Relaxed point defects in Zr6P2O (C2/m)

Each is one defect in a periodic cell, named by the atoms that it adds and removes. Nearby atoms may have rearranged, and its site needn't be the most stable one. Unless it was free, the lattice is the bulk crystal's, which may come from another functional.

One interstitial Sc atom (O8P16ScZr48), relaxed in r2SCAN with the lattice free:
73
Lattice="0.2513 -7.073 -8.4264 -0.2513 -7.073 8.4264 -11.1757 0 8.3779" pbc="T T T"
Zr -0.497 -7.075 -6.291
Zr -3.783 -7.075 -4.744
Zr -1.465 -8.838 -3.712
Zr -1.465 -5.312 -3.712
Zr -4.776 -8.826 -2.167
Zr -4.776 -5.324 -2.167
P -2.788 -10.562 -2.063
P -2.692 -7.075 -2.098
P -2.788 -3.588 -2.063
Zr -1.481 -12.436 -0.549
Zr -1.49 -8.862 -0.462
Zr -1.49 -5.288 -0.462
Zr -1.481 -1.715 -0.549
Zr -6.888 -7.075 -0.403
O -5.432 -8.869 -0.009
O -5.432 -5.281 -0.009
O -10.897 -7.075 0.055
Zr -3.971 -10.629 0.371
Zr -3.956 -7.075 0.39
Zr -3.971 -3.521 0.371
P -2.818 -12.407 2.036
P -2.83 -8.881 2.029
Zr -0.8 -7.075 2.045
P -2.83 -5.27 2.029
P -2.818 -1.744 2.036
Zr -0.762 -10.661 2.057
Zr -6.189 -8.849 2.107
P -8.236 -7.075 2.128
Zr -6.189 -5.301 2.107
Zr -0.762 -3.49 2.057
Zr -4.087 -10.684 3.657
Zr -9.513 -8.869 3.663
Zr -3.957 -7.075 3.656
Zr -9.513 -5.281 3.663
Zr -4.087 -3.466 3.657
Zr -7.141 -10.595 4.627
Zr -1.792 -9.222 4.622
Zr -1.792 -4.929 4.622
Zr -7.141 -3.555 4.627
Zr -7.157 -7.075 4.654
Sc -0.772 -7.075 5.066
Zr -5.025 -8.86 6.211
Zr -10.401 -7.075 6.229
Zr -5.025 -5.29 6.211
P -8.147 -12.338 6.27
Zr -10.31 -10.657 6.26
P -8.336 -8.839 6.259
P -3.077 -7.075 6.256
P -8.336 -5.311 6.259
Zr -10.31 -3.493 6.26
P -8.147 -1.813 6.27
Zr -7.189 -10.58 7.996
Zr -7.211 -7.075 7.954
Zr -7.189 -3.571 7.996
O -11.163 -10.64 8.343
O -11.158 -7.075 8.334
O -11.163 -3.51 8.343
O -5.708 -8.826 8.357
O -5.708 -5.325 8.357
Zr -9.668 -8.849 8.791
Zr -4.212 -7.075 8.769
Zr -9.668 -5.302 8.791
Zr -9.636 -12.365 8.874
Zr -9.636 -1.785 8.874
P -8.493 -10.591 10.499
Zr -6.456 -8.827 10.497
P -8.507 -7.075 10.466
Zr -6.456 -5.324 10.497
P -8.493 -3.559 10.499
Zr -9.73 -8.803 12.084
Zr -9.73 -5.347 12.084
Zr -7.317 -7.075 13.053
Zr -10.203 -7.075 14.994
